Relaxed point defects in Zn4SeS3 (R3m)

Each is one defect in a periodic cell, named by the atoms that it adds and removes. Nearby atoms may have rearranged, and its site needn't be the most stable one. Unless it was free, the lattice is the bulk crystal's, which may come from another functional.

One interstitial H atom (HS21Se7Zn28, charge +1), loosely relaxed in r2SCAN:
57
Lattice="-9.6473 3.3419 0 -1.9295 10.0258 0 -1.9295 -1.114 -12.6125" pbc="T T T"
Zn -3.908 2.225 -12.611
Zn -7.7 2.277 -12.602
Zn -5.759 5.537 -12.602
Zn -9.608 5.575 -12.595
Zn -11.598 8.867 -12.592
Zn -7.76 8.944 -12.596
H -3.784 8.85 -11.327
S -7.71 2.228 -10.289
S -3.852 2.231 -10.295
S -9.645 5.574 -10.282
S -5.788 5.568 -10.286
S -11.567 8.901 -10.279
S -7.73 8.911 -10.282
S -3.848 8.897 -9.975
Zn -3.966 0.062 -9.478
Zn -5.775 3.34 -9.532
Zn -9.524 3.405 -9.454
Zn -11.568 6.674 -9.512
Zn -7.708 6.686 -9.524
Zn -9.651 10.033 -9.518
Zn -3.847 6.533 -9.441
S -9.633 3.343 -7.153
S -5.783 3.343 -7.202
S -1.933 3.337 -7.19
S -7.724 6.676 -7.203
S -9.649 10.03 -7.199
S -5.787 10.022 -7.173
S -3.857 6.673 -7.144
Zn -5.79 1.12 -6.455
Zn -9.645 7.801 -6.466
Zn -1.921 1.116 -6.435
Zn -3.855 4.438 -6.42
Zn -7.691 4.459 -6.428
Zn -5.808 7.784 -6.446
Zn -11.562 11.134 -6.42
S -1.923 1.116 -4.103
S -7.72 4.46 -4.096
S -3.862 4.45 -4.095
S -9.649 7.836 -4.138
S -5.814 7.786 -4.119
S -11.577 11.148 -4.089
S -7.695 11.13 -4.127
Zn -7.674 2.213 -3.42
Zn -3.848 2.223 -3.375
Zn -9.643 5.627 -3.433
Zn -5.784 5.566 -3.371
Zn -1.933 5.57 -3.379
Zn -7.718 8.918 -3.358
Zn -3.896 8.898 -3.422
Se -9.652 5.663 -0.957
Se -3.883 2.228 -0.922
Se -5.782 5.586 -0.919
Se -1.932 5.558 -0.926
Se -7.732 8.909 -0.904
Se -3.947 8.875 -0.945
Se -9.577 12.208 -0.942
Zn -9.65 3.344 -0.84

One interstitial H atom (HS21Se7Zn28, charge -1), loosely relaxed in r2SCAN:
57
Lattice="-9.6473 3.3419 0 -1.9295 10.0258 0 -1.9295 -1.114 -12.6125" pbc="T T T"
S -5.81 5.57 -10.368
S -7.711 2.23 -10.321
S -3.858 2.236 -10.322
S -9.645 5.58 -10.329
S -11.573 8.912 -10.327
S -7.733 8.913 -10.337
S -3.878 8.911 -10.334
Zn -3.88 0.004 -9.575
Zn -9.647 3.345 -9.595
Zn -5.782 3.356 -9.568
Zn -11.57 6.686 -9.561
Zn -3.875 6.664 -9.613
Zn -7.707 6.692 -9.541
Zn -9.651 10.033 -9.531
S -9.604 3.422 -7.282
S -3.874 6.571 -7.312
S -5.839 10.084 -7.26
S -5.801 3.336 -7.23
S -1.9 3.34 -7.239
S -7.668 6.753 -7.224
S -9.745 10.066 -7.214
Zn -1.926 1.088 -6.474
Zn -3.837 4.398 -6.491
Zn -7.696 4.531 -6.503
Zn -9.618 7.838 -6.495
Zn -7.794 11.12 -6.496
Zn -5.603 7.893 -6.411
Zn -11.821 11.279 -6.384
H -3.838 8.812 -5.677
S -7.732 4.419 -4.151
S -1.924 1.209 -4.135
S -3.88 4.465 -4.147
S -5.906 7.724 -4.093
S -9.647 7.783 -4.146
S -11.452 11.046 -4.073
S -7.688 11.134 -4.146
Zn -3.85 8.879 -3.979
Zn -7.672 2.208 -3.371
Zn -3.851 2.249 -3.389
Zn -5.824 5.529 -3.378
Zn -1.92 5.505 -3.371
Zn -9.622 5.573 -3.385
Zn -7.751 8.915 -3.383
Se -3.866 8.915 -1.11
Se -3.86 2.214 -0.938
Se -9.642 5.558 -0.935
Se -5.791 5.552 -0.935
Se -1.94 5.559 -0.926
Se -7.725 8.918 -0.937
Se -9.651 12.258 -0.923
Zn -3.868 6.758 -0.09
Zn -5.726 9.983 -0.062
Zn -2.002 9.98 -0.06
Zn -5.779 3.327 -0.022
Zn -1.923 3.332 -0.031
Zn -7.712 6.684 -0.037
Zn -9.648 10.022 -0.032

One interstitial H atom (HS21Se7Zn28, atomic moments summing to 0.6 μB), relaxed in r2SCAN:
57
Lattice="-9.6473 3.3419 0 -1.9295 10.0258 0 -1.9295 -1.114 -12.6125" pbc="T T T"
Zn -2.041 -1.042 -12.578
Zn -5.761 5.521 -12.606
H -3.611 -0.135 -12.087
S -7.703 2.221 -10.296
S -3.843 2.219 -10.295
S -9.636 5.562 -10.295
S -5.769 5.568 -10.285
S -11.556 8.898 -10.296
S -7.704 8.904 -10.286
S -3.816 8.884 -10.24
Zn -3.83 -0.014 -9.536
Zn -9.613 3.337 -9.525
Zn -5.768 3.336 -9.549
Zn -11.561 6.675 -9.54
Zn -7.705 6.679 -9.546
Zn -3.824 6.653 -9.52
Zn -9.634 10.019 -9.544
S -9.631 3.336 -7.193
S -5.78 3.339 -7.212
S -1.926 3.338 -7.204
S -7.715 6.681 -7.213
S -3.858 6.676 -7.19
S -9.644 10.022 -7.21
S -5.787 10.027 -7.189
Zn -5.787 1.115 -6.453
Zn -1.917 1.104 -6.462
Zn -7.699 4.455 -6.459
Zn -9.64 7.797 -6.457
Zn -5.791 7.799 -6.46
Zn -11.57 11.132 -6.451
Zn -3.852 4.448 -6.446
S -1.93 1.104 -4.124
S -7.706 4.452 -4.126
S -3.854 4.453 -4.112
S -9.642 7.8 -4.124
S -5.796 7.799 -4.125
S -11.566 11.133 -4.119
S -7.729 11.146 -4.111
Zn -3.855 2.218 -3.378
Zn -9.635 5.563 -3.417
Zn -5.781 5.573 -3.376
Zn -1.923 5.567 -3.364
Zn -7.714 8.921 -3.362
Zn -3.853 8.895 -3.409
Zn -7.723 2.239 -3.34
Se -9.588 5.619 -0.971
Se -3.874 8.838 -0.964
Se -3.88 2.223 -0.929
Se -1.916 5.55 -0.92
Se -5.78 5.563 -0.926
Se -7.718 8.943 -0.919
Se -9.719 12.286 -0.889
Zn -5.821 3.331 -0.012
Zn -1.909 3.298 -0.019
Zn -7.668 6.723 -0.004
Zn -9.649 10.044 -0.013
Zn -5.75 10.018 -0.005

One interstitial Cu atom (CuS21Se7Zn28, charge +3), loosely relaxed in r2SCAN:
57
Lattice="-9.6473 3.3419 0 -1.9295 10.0258 0 -1.9295 -1.114 -12.6125" pbc="T T T"
Zn -3.897 2.218 -12.562
Zn -7.749 2.083 -12.522
Zn -11.538 2.27 -12.527
Zn -9.757 5.537 -12.505
Zn -5.793 5.53 -12.547
Zn -11.724 8.96 -12.519
Zn -7.773 8.958 -12.539
S -7.735 2.227 -10.271
S -3.863 2.22 -10.287
S -9.659 5.558 -10.252
S -5.797 5.561 -10.279
S -11.585 8.904 -10.266
S -7.736 8.905 -10.272
S -3.871 8.906 -10.267
Zn -9.666 3.327 -9.486
Zn -5.792 3.323 -9.525
Zn -11.596 6.67 -9.498
Zn -7.727 6.671 -9.515
Zn -3.875 6.673 -9.51
Zn -9.664 10.023 -9.5
Zn -5.811 10.024 -9.519
S -9.654 3.331 -7.183
S -5.803 3.34 -7.211
S -1.943 3.333 -7.192
S -7.735 6.68 -7.2
S -3.869 6.673 -7.198
S -9.657 10.018 -7.196
S -5.805 10.035 -7.2
Zn -5.797 7.8 -6.605
Zn -5.808 1.121 -6.487
Zn -1.929 1.103 -6.486
Zn -7.72 4.446 -6.487
Zn -3.872 4.437 -6.489
Zn -9.663 7.792 -6.485
Zn -11.584 11.129 -6.489
S -1.938 1.121 -4.137
S -7.744 4.437 -4.134
S -3.857 4.437 -4.138
S -9.679 7.778 -4.133
S -5.796 7.792 -4.142
S -11.575 11.116 -4.14
S -7.726 11.151 -4.134
Zn -5.795 5.473 -3.482
Zn -7.804 8.945 -3.489
Zn -3.794 8.94 -3.495
Zn -7.729 2.213 -3.449
Zn -3.862 2.212 -3.438
Zn -9.65 5.558 -3.43
Zn -1.942 5.56 -3.43
Cu -5.833 7.778 -1.843
Se -3.866 2.23 -0.955
Se -1.941 5.553 -0.952
Se -9.669 12.24 -0.956
Se -5.819 5.529 -0.923
Se -9.679 5.561 -0.947
Se -7.765 8.911 -0.929
Se -3.847 8.92 -0.941

One interstitial Cu atom (CuS21Se7Zn28, charge -1), relaxed in r2SCAN:
57
Lattice="-9.6473 3.3419 0 -1.9295 10.0258 0 -1.9295 -1.114 -12.6125" pbc="T T T"
Zn -11.557 2.23 -12.558
Zn -7.71 2.217 -12.569
Zn -3.849 2.215 -12.57
Zn -11.585 8.912 -12.561
Zn -9.717 5.537 -12.424
Zn -5.701 5.54 -12.442
Zn -7.719 8.993 -12.421
Zn -7.729 6.689 -10.568
S -3.865 2.233 -10.254
S -7.755 2.282 -10.255
S -11.519 8.923 -10.25
S -3.886 8.859 -10.245
S -9.812 5.478 -10.122
S -5.636 5.492 -10.135
S -7.71 9.098 -10.119
Zn -5.785 3.307 -9.466
Zn -11.626 6.704 -9.472
Zn -9.649 10.11 -9.451
Zn -3.815 0.041 -9.441
Zn -9.715 3.3 -9.442
Zn -3.793 6.653 -9.438
S -7.717 6.677 -7.305
S -1.936 3.369 -7.158
S -9.661 3.317 -7.125
S -5.805 3.338 -7.144
S -3.844 6.685 -7.118
S -9.651 10.023 -7.132
S -5.771 10.034 -7.122
Zn -7.737 4.537 -6.483
Zn -9.563 7.744 -6.476
Zn -5.864 7.747 -6.475
Zn -5.786 1.123 -6.433
Zn -1.921 1.145 -6.434
Zn -3.861 4.444 -6.427
Zn -11.562 11.125 -6.394
S -1.924 1.139 -4.105
S -7.748 4.44 -4.135
S -3.847 4.439 -4.098
S -9.67 7.778 -4.131
S -5.787 7.793 -4.131
S -11.547 11.118 -4.08
S -7.714 11.161 -4.1
Zn -5.807 5.538 -3.442
Zn -1.924 5.556 -3.351
Zn -7.743 8.911 -3.447
Zn -3.836 8.922 -3.449
Zn -7.709 2.238 -3.338
Zn -3.851 2.214 -3.344
Zn -9.629 5.573 -3.346
Se -5.799 5.486 -1.039
Se -7.799 8.948 -1.041
Se -3.776 8.96 -1.042
Se -3.857 2.219 -0.887
Se -9.643 5.566 -0.888
Se -1.928 5.558 -0.892
Se -9.644 12.247 -0.881
Cu -5.786 7.803 -0.298

One interstitial Cu atom (CuS21Se7Zn28, atomic moments summing to 0.6 μB), relaxed in r2SCAN:
57
Lattice="-9.6473 3.3419 0 -1.9295 10.0258 0 -1.9295 -1.114 -12.6125" pbc="T T T"
Zn -7.74 2.243 -12.556
Zn -3.846 2.217 -12.576
Cu -7.72 6.687 -12.56
Zn -11.559 8.929 -12.558
Zn -13.485 12.224 -12.561
Zn -9.807 5.495 -12.529
Zn -5.633 5.48 -12.542
Zn -7.704 9.09 -12.534
S -3.863 2.229 -10.27
S -7.749 2.271 -10.254
S -11.528 8.914 -10.254
S -3.889 8.862 -10.255
S -9.783 5.489 -10.215
S -5.661 5.493 -10.223
S -7.714 9.068 -10.22
Zn -7.718 6.688 -9.938
Zn -3.83 0.033 -9.472
Zn -9.708 3.299 -9.471
Zn -5.78 3.304 -9.48
Zn -3.804 6.649 -9.467
Zn -11.617 6.692 -9.482
Zn -9.647 10.093 -9.475
S -7.718 6.691 -7.382
S -9.646 3.33 -7.152
S -5.798 3.341 -7.158
S -1.931 3.345 -7.165
S -9.654 10.032 -7.155
S -5.788 10.03 -7.151
S -3.851 6.681 -7.148
Zn -7.72 4.527 -6.496
Zn -9.588 7.77 -6.498
Zn -5.836 7.766 -6.493
Zn -5.792 1.121 -6.427
Zn -1.923 1.112 -6.436
Zn -3.856 4.446 -6.434
Zn -11.574 11.136 -6.403
S -1.938 1.109 -4.105
S -7.721 4.46 -4.141
S -3.855 4.459 -4.102
S -9.63 7.78 -4.147
S -5.804 7.793 -4.139
S -11.569 11.129 -4.077
S -7.72 11.154 -4.09
Zn -7.718 2.245 -3.359
Zn -3.851 2.23 -3.386
Zn -1.904 5.547 -3.402
Zn -9.64 5.562 -3.406
Zn -5.795 5.568 -3.398
Zn -7.721 8.916 -3.395
Zn -3.868 8.899 -3.403
Se -5.806 5.551 -0.953
Se -3.832 8.923 -0.953
Se -3.876 2.304 -0.93
Se -9.698 5.514 -0.946
Se -1.855 5.538 -0.941
Se -7.741 8.927 -0.948
Se -9.64 12.252 -0.898

One interstitial Cu atom (CuS21Se7Zn28, charge +2, atomic moments summing to 0.8 μB), relaxed in r2SCAN:
57
Lattice="-9.6473 3.3419 0 -1.9295 10.0258 0 -1.9295 -1.114 -12.6125" pbc="T T T"
Zn -3.86 2.228 -12.554
Zn -7.714 2.111 -12.509
Zn -11.488 2.296 -12.498
Zn -9.709 5.537 -12.512
Zn -5.766 5.547 -12.536
Zn -11.697 8.969 -12.497
Zn -7.735 8.959 -12.531
S -3.854 2.236 -10.263
S -5.791 5.573 -10.253
S -7.712 2.236 -10.241
S -9.644 5.565 -10.238
S -11.572 8.916 -10.233
S -7.718 8.916 -10.248
S -3.862 8.913 -10.229
Zn -3.865 0.022 -9.498
Zn -9.644 3.335 -9.48
Zn -5.77 3.345 -9.491
Zn -11.576 6.677 -9.493
Zn -7.716 6.687 -9.496
Zn -3.863 6.678 -9.488
Zn -9.642 10.033 -9.483
S -9.642 3.338 -7.167
S -5.788 3.348 -7.175
S -1.932 3.339 -7.176
S -7.719 6.69 -7.174
S -3.858 6.68 -7.169
S -9.648 10.023 -7.169
S -5.789 10.045 -7.174
Zn -5.783 7.812 -6.56
Zn -5.795 1.125 -6.458
Zn -1.913 1.112 -6.452
Zn -3.856 4.446 -6.451
Zn -7.71 4.457 -6.46
Zn -9.651 7.797 -6.452
Zn -11.573 11.14 -6.451
S -1.928 1.123 -4.106
S -7.731 4.445 -4.112
S -3.843 4.447 -4.107
S -9.663 7.787 -4.107
S -5.787 7.797 -4.115
S -11.557 11.127 -4.107
S -7.714 11.153 -4.109
Zn -7.71 2.225 -3.396
Zn -3.851 2.223 -3.392
Zn -5.782 5.487 -3.44
Zn -9.639 5.566 -3.392
Zn -1.926 5.568 -3.386
Zn -7.787 8.949 -3.432
Zn -3.783 8.943 -3.435
Cu -5.791 7.82 -1.797
Se -3.844 2.237 -0.922
Se -5.793 5.533 -0.901
Se -9.656 5.572 -0.921
Se -1.926 5.564 -0.918
Se -7.755 8.923 -0.888
Se -3.807 8.939 -0.895
Se -9.646 12.252 -0.914

One interstitial Cu atom (CuS48Se16Zn64, charge +1), relaxed in r2SCAN:
129
Lattice="-15.4357 0 0 -7.7179 -13.3677 0 -7.7179 4.4559 12.6125" pbc="T T T"
Zn -23.044 -13.303 0.04
Zn -15.543 -13.304 0.04
Zn -11.576 -13.318 0.034
Zn -13.503 -10.015 0.004
Zn -9.651 -10.015 0.004
Zn -19.295 -6.795 0.036
Zn -15.425 -6.689 0.004
Zn -11.578 -6.684 0.002
Zn -7.729 -6.689 0.004
Zn -17.321 -3.369 0.034
Zn -5.837 -3.367 0.034
Zn -13.499 -3.35 0.005
Zn -9.658 -3.349 0.005
S -21.226 -10.026 2.318
S -17.363 -10.026 2.318
S -13.503 -10.027 2.321
S -9.651 -10.027 2.321
S -19.295 -6.687 2.332
S -15.432 -6.687 2.321
S -11.578 -6.688 2.32
S -7.724 -6.687 2.321
S -17.363 -3.347 2.337
S -13.505 -3.349 2.322
S -9.65 -3.349 2.322
S -5.793 -3.347 2.338
S -15.436 -0.002 2.334
S -11.576 -0.005 2.318
S -7.719 -0.002 2.334
S -3.859 0.001 2.337
Zn -21.217 -12.25 3.067
Zn -17.372 -12.25 3.068
Zn -13.507 -12.242 3.081
Zn -9.647 -12.242 3.081
Zn -19.294 -8.919 3.067
Zn -15.43 -8.911 3.07
Zn -11.577 -8.907 3.074
Zn -7.723 -8.912 3.07
Zn -17.354 -5.58 3.081
Zn -13.5 -5.575 3.075
Zn -9.654 -5.575 3.075
Zn -5.801 -5.58 3.08
Zn -15.423 -2.235 3.08
Zn -11.578 -2.233 3.07
Zn -7.732 -2.235 3.081
Zn -3.86 -2.229 3.085
S -23.158 -8.912 5.404
S -19.294 -8.906 5.402
S -15.431 -8.912 5.404
S -11.577 -8.913 5.405
S -21.227 -5.57 5.41
S -17.363 -5.57 5.41
S -13.505 -5.573 5.406
S -9.649 -5.573 5.406
S -19.296 -2.232 5.409
S -15.437 -2.233 5.41
S -11.578 -2.235 5.404
S -7.718 -2.233 5.411
S -17.368 1.111 5.412
S -13.512 1.108 5.402
S -9.642 1.109 5.402
S -5.786 1.112 5.411
Zn -19.295 -11.139 6.044
Zn -23.162 -11.134 6.146
Zn -15.426 -11.134 6.146
Zn -21.235 -7.794 6.146
Zn -17.353 -7.793 6.146
Zn -13.505 -1.127 6.146
Zn -9.649 -1.126 6.146
Zn -11.576 -11.134 6.158
Zn -13.5 -7.795 6.155
Zn -9.653 -7.796 6.155
Zn -19.295 -4.458 6.162
Zn -15.429 -4.46 6.158
Zn -11.577 -4.463 6.155
Zn -7.724 -4.461 6.159
Zn -17.366 -1.116 6.162
Zn -5.789 -1.115 6.162
S -25.087 -7.798 8.49
S -21.231 -7.783 8.486
S -17.36 -7.783 8.485
S -13.503 -7.798 8.49
S -23.152 -4.457 8.493
S -19.295 -4.461 8.496
S -15.439 -4.457 8.493
S -11.578 -4.463 8.49
S -21.227 -1.116 8.496
S -17.366 -1.116 8.496
S -13.52 -1.132 8.486
S -9.636 -1.132 8.486
S -19.295 2.222 8.493
S -15.456 2.221 8.486
S -11.578 2.224 8.45
S -7.699 2.222 8.486
Zn -25.098 -10.016 9.239
Zn -21.294 -9.988 9.195
Zn -17.296 -9.987 9.194
Zn -13.492 -10.016 9.238
Zn -23.17 -6.677 9.238
Zn -19.295 -6.678 9.241
Zn -15.42 -6.677 9.238
Zn -11.577 -6.684 9.246
Zn -13.506 -3.36 9.238
Zn -9.65 -3.36 9.239
Zn -21.224 -3.342 9.248
Zn -17.367 -3.342 9.248
Zn -11.578 -0.079 9.194
Zn -19.296 -0.002 9.248
Zn -15.443 -0.005 9.24
Zn -7.713 -0.005 9.24
Cu -11.574 2.25 10.751
Se -27.012 -6.685 11.694
Se -23.149 -6.672 11.69
Se -19.295 -6.673 11.689
Se -15.439 -6.671 11.69
Se -25.072 -3.344 11.691
Se -21.221 -3.342 11.695
Se -17.369 -3.342 11.695
Se -13.517 -3.344 11.691
Se -23.142 -0.009 11.689
Se -19.296 -0.005 11.695
Se -15.45 -0.01 11.688
Se -11.579 -0.04 11.71
Se -21.215 3.329 11.69
Se -17.373 3.33 11.69
Se -13.548 3.363 11.714
Se -9.603 3.364 11.714
Zn -27.012 -8.908 12.609
Zn -28.937 -5.569 12.609
Zn -25.087 -5.569 12.609

One interstitial F atom (FS21Se7Zn28, charge +1), loosely relaxed in r2SCAN:
57
Lattice="-9.6473 3.3419 0 -1.9295 10.0258 0 -1.9295 -1.114 -12.6125" pbc="T T T"
Zn -7.573 2.136 -12.604
Zn -3.703 2.181 -12.597
Zn -9.551 5.226 -12.521
Zn -11.898 8.806 -12.303
S -7.683 2.197 -10.304
S -3.824 2.198 -10.297
S -9.627 5.565 -10.282
S -5.769 5.572 -10.313
S -7.71 8.896 -10.33
S -3.814 8.866 -10.324
S -11.586 8.889 -10.111
Zn -5.753 3.347 -9.579
Zn -5.757 9.984 -9.57
Zn -9.608 3.316 -9.548
Zn -11.564 6.616 -9.474
Zn -7.686 6.679 -9.548
Zn -3.889 6.686 -9.457
Zn -9.594 10.017 -9.512
S -5.759 3.377 -7.258
S -9.619 3.328 -7.226
S -1.905 3.329 -7.165
S -7.697 6.701 -7.219
S -3.858 6.713 -7.153
S -9.615 10.024 -7.193
S -5.75 10.015 -7.243
Zn -5.736 1.15 -6.568
Zn -1.895 1.091 -6.468
Zn -7.69 4.464 -6.502
Zn -3.833 4.47 -6.473
Zn -9.621 7.795 -6.45
Zn -11.545 11.139 -6.457
Zn -5.786 7.818 -6.416
S -7.644 11.238 -4.25
S -7.673 4.475 -4.159
S -1.888 1.124 -4.135
S -3.823 4.512 -4.147
S -9.625 7.806 -4.102
S -5.807 7.853 -4.078
S -11.548 11.172 -4.115
Zn -7.653 2.251 -3.498
Zn -7.742 9.039 -3.531
Zn -3.788 2.284 -3.441
Zn -9.591 5.56 -3.418
Zn -5.762 5.596 -3.398
Zn -1.89 5.608 -3.41
Zn -3.84 8.937 -3.391
Se -8.03 9.745 -1.059
Se -3.694 2.289 -0.984
Se -9.554 5.438 -0.951
Se -5.719 5.414 -0.954
F -7.135 7.897 -1.048
Se -9.44 12.062 -0.996
Se -1.964 5.511 -0.935
Se -3.913 8.858 -0.935
Zn -3.896 6.631 -0.009
Zn -1.954 9.892 -0.016
Zn -5.759 10.153 -0.019

One interstitial F atom (FS48Se16Zn64, charge -1), relaxed in r2SCAN:
129
Lattice="-15.4357 0 0 -7.7179 -13.3677 0 -7.7179 4.4559 12.6125" pbc="T T T"
Zn -15.432 -13.363 -0.001
Zn -17.365 -10.023 0.01
S -21.234 -10.034 2.312
S -17.365 -10.026 2.325
S -13.496 -10.034 2.312
S -9.646 -10.028 2.319
S -19.293 -6.67 2.311
S -15.436 -6.672 2.312
S -11.576 -6.684 2.323
S -7.717 -6.684 2.323
S -17.365 -3.343 2.319
S -13.508 -3.342 2.32
S -9.647 -3.342 2.323
S -5.787 -3.341 2.319
S -15.435 0 2.318
S -11.589 -0.006 2.311
S -7.707 -0.005 2.312
S -3.859 0 2.318
Zn -17.367 -12.272 3.048
Zn -19.311 -8.9 3.046
Zn -15.418 -8.901 3.047
Zn -21.224 -12.253 3.103
Zn -13.506 -12.253 3.103
Zn -9.647 -12.259 3.076
Zn -11.576 -8.916 3.075
Zn -7.717 -8.915 3.075
Zn -17.365 -5.569 3.104
Zn -13.51 -5.567 3.076
Zn -9.647 -5.568 3.081
Zn -5.784 -5.565 3.075
Zn -15.442 -2.223 3.076
Zn -11.581 -2.224 3.076
Zn -7.714 -2.224 3.076
Zn -3.852 -2.223 3.076
S -19.391 -8.858 5.342
S -15.34 -8.86 5.344
S -9.647 1.006 5.345
S -23.171 -8.918 5.408
S -11.559 -8.918 5.408
S -21.229 -5.553 5.409
S -17.365 -5.622 5.427
S -13.503 -5.554 5.409
S -9.648 -5.57 5.416
S -19.294 -2.229 5.41
S -15.436 -2.229 5.41
S -11.59 -2.24 5.408
S -7.706 -2.24 5.408
S -17.365 1.113 5.41
S -13.466 1.138 5.426
S -5.828 1.136 5.426
Zn -23.13 -11.154 6.152
Zn -11.599 -11.154 6.152
Zn -19.161 -11.058 6.22
Zn -15.566 -11.064 6.218
Zn -17.364 -7.956 6.221
Zn -21.259 -7.776 6.16
Zn -13.471 -7.777 6.16
Zn -9.647 -7.801 6.166
Zn -19.269 -4.468 6.151
Zn -15.462 -4.468 6.152
Zn -11.581 -4.452 6.167
Zn -7.714 -4.452 6.166
Zn -9.648 -1.152 6.16
Zn -17.365 -1.113 6.16
Zn -13.509 -1.085 6.151
Zn -5.786 -1.087 6.152
F -17.37 -10.021 6.936
S -25.083 -7.792 8.503
S -21.231 -7.794 8.503
S -13.501 -7.795 8.503
S -23.16 -4.46 8.503
S -11.571 -4.461 8.503
S -19.302 -4.437 8.494
S -15.429 -4.437 8.494
S -21.213 -1.13 8.495
S -17.365 -1.115 8.501
S -13.519 -1.13 8.494
S -9.648 -1.122 8.503
S -19.276 2.224 8.495
S -15.456 2.224 8.494
S -17.365 -7.69 8.568
S -11.67 2.176 8.566
S -7.628 2.176 8.565
Zn -17.367 -10.022 9.07
Zn -25.084 -10.021 9.247
Zn -21.228 -3.342 9.248
Zn -17.365 -3.342 9.248
Zn -13.503 -3.342 9.247
Zn -19.296 0.001 9.248
Zn -15.435 0.001 9.247
Zn -21.257 -10.026 9.262
Zn -13.476 -10.027 9.261
Zn -23.151 -6.684 9.255
Zn -19.309 -6.652 9.262
Zn -15.421 -6.653 9.263
Zn -11.579 -6.685 9.254
Zn -9.648 -3.339 9.254
Zn -11.595 -0.024 9.261
Zn -7.702 -0.024 9.261
Se -9.648 3.342 11.623
Se -27.008 -6.679 11.7
Se -23.159 -6.68 11.7
Se -19.301 -6.683 11.707
Se -15.429 -6.683 11.708
Se -25.083 -3.348 11.699
Se -21.227 -3.343 11.698
Se -17.364 -3.341 11.699
Se -13.502 -3.343 11.696
Se -23.158 -0.005 11.706
Se -19.296 0.002 11.699
Se -15.435 0.002 11.698
Se -11.575 -0.005 11.707
Se -21.222 3.348 11.707
Se -17.365 3.347 11.698
Se -13.51 3.349 11.707
Zn -27.018 -8.907 12.61
Zn -21.223 -5.572 12.611
Zn -17.365 -5.573 12.607
Zn -13.506 -5.571 12.611
Zn -23.158 -2.223 12.611
Zn -19.298 -2.227 12.609
Zn -15.431 -2.226 12.609
Zn -11.572 -2.223 12.61
Zn -21.23 1.119 12.608
Zn -17.365 1.121 12.61
Zn -13.501 1.12 12.607
Zn -9.648 1.146 12.6
Zn -11.55 4.442 12.599
Zn -7.745 4.443 12.6

One interstitial Na atom (NaS21Se7Zn28, charge -1), relaxed in r2SCAN:
57
Lattice="-9.6473 3.3419 0 -1.9295 10.0258 0 -1.9295 -1.114 -12.6125" pbc="T T T"
Zn -3.835 8.828 -12.567
Zn -11.539 8.902 -12.611
Zn -3.873 2.259 -12.532
Zn -9.6 5.575 -12.468
S -7.718 2.259 -10.336
S -5.778 5.578 -10.298
S -11.544 8.899 -10.284
S -7.708 8.914 -10.316
S -3.852 8.88 -10.25
S -3.857 2.229 -10.216
S -9.61 5.574 -10.192
Zn -9.625 10.063 -9.589
Zn -9.636 3.31 -9.506
Zn -5.795 3.353 -9.549
Zn -11.56 6.682 -9.492
Zn -7.664 6.705 -9.514
Zn -3.829 6.659 -9.532
Zn -5.781 10.01 -9.529
S -9.612 10.082 -7.287
S -9.623 3.306 -7.192
S -1.875 3.335 -7.171
S -5.779 3.358 -7.241
S -7.661 6.663 -7.216
S -3.816 6.692 -7.215
S -5.783 10.009 -7.212
Zn -5.759 1.139 -6.47
Zn -3.839 4.459 -6.524
Zn -9.56 7.852 -6.537
Zn -1.899 1.079 -6.444
Zn -7.709 4.439 -6.419
Zn -5.75 7.782 -6.441
Zn -11.526 11.108 -6.382
S -9.371 8.135 -4.318
S -2.009 0.862 -4.175
S -3.853 4.505 -4.231
S -7.763 4.397 -4.136
S -5.754 7.72 -4.11
S -11.514 10.956 -4.074
S -7.641 11.352 -4.147
Zn -5.773 5.4 -3.555
Zn -7.514 9.186 -3.542
Zn -7.768 2.215 -3.417
Zn -3.745 2.331 -3.385
Zn -3.753 8.732 -3.408
Zn -1.779 5.119 -3.239
Zn -1.263 2.758 -2.908
Na -8.1 6.552 -2.695
Se -5.801 5.585 -0.98
Se -7.702 8.894 -0.965
Se -3.869 2.244 -0.888
Se -3.853 8.918 -0.935
Se -9.639 12.231 -0.937
Se -1.937 5.601 -0.815
Se -9.64 5.531 -0.678
Zn -5.809 3.366 -0.042
Zn -3.882 6.713 -0.007
Zn -5.784 10.028 -0.029

One interstitial Na atom (NaS21Se7Zn28, atomic moments summing to 0.6 μB), relaxed in r2SCAN:
57
Lattice="-9.6473 3.3419 0 -1.9295 10.0258 0 -1.9295 -1.114 -12.6125" pbc="T T T"
Zn -11.554 2.238 -12.59
Zn -7.705 2.227 -12.6
Zn -3.841 2.243 -12.601
Zn -5.767 5.588 -12.603
Zn -11.566 8.919 -12.595
Zn -7.69 8.917 -12.6
Zn -9.627 5.587 -12.41
S -7.701 2.234 -10.283
S -3.848 2.245 -10.286
S -5.768 5.589 -10.289
S -11.565 8.93 -10.279
S -7.703 8.919 -10.285
S -3.846 8.917 -10.274
S -9.623 5.567 -10.149
Zn -5.772 3.362 -9.55
Zn -3.846 0.011 -9.547
Zn -9.627 3.309 -9.494
Zn -11.577 6.708 -9.522
Zn -7.669 6.709 -9.502
Zn -3.84 6.696 -9.519
Zn -9.626 10.03 -9.534
S -9.63 3.334 -7.167
S -1.9 3.341 -7.201
S -5.775 3.381 -7.223
S -7.696 6.699 -7.178
S -3.842 6.698 -7.187
S -9.632 10.033 -7.204
S -5.795 10.025 -7.219
Zn -1.932 1.104 -6.496
Zn -5.774 1.151 -6.505
Zn -3.822 4.459 -6.493
Zn -7.701 4.472 -6.444
Zn -9.622 7.807 -6.442
Zn -5.77 7.808 -6.434
Zn -11.552 11.134 -6.437
S -2.062 0.973 -4.169
S -3.669 4.408 -4.162
S -7.731 11.367 -4.178
S -7.738 4.5 -4.104
S -9.59 7.825 -4.107
S -5.799 7.758 -4.098
S -11.554 11.141 -4.102
Zn -5.567 5.422 -3.462
Zn -9.885 5.472 -3.473
Zn -7.683 9.21 -3.473
Zn -3.828 2.238 -3.34
Zn -7.761 2.297 -3.346
Zn -1.829 5.597 -3.345
Zn -3.863 8.816 -3.347
Na -7.714 6.709 -2.529
Se -3.844 2.237 -0.902
Se -9.634 5.583 -0.905
Se -5.775 5.576 -0.904
Se -1.914 5.58 -0.904
Se -7.702 8.931 -0.905
Se -3.84 8.921 -0.904
Se -9.641 12.263 -0.903
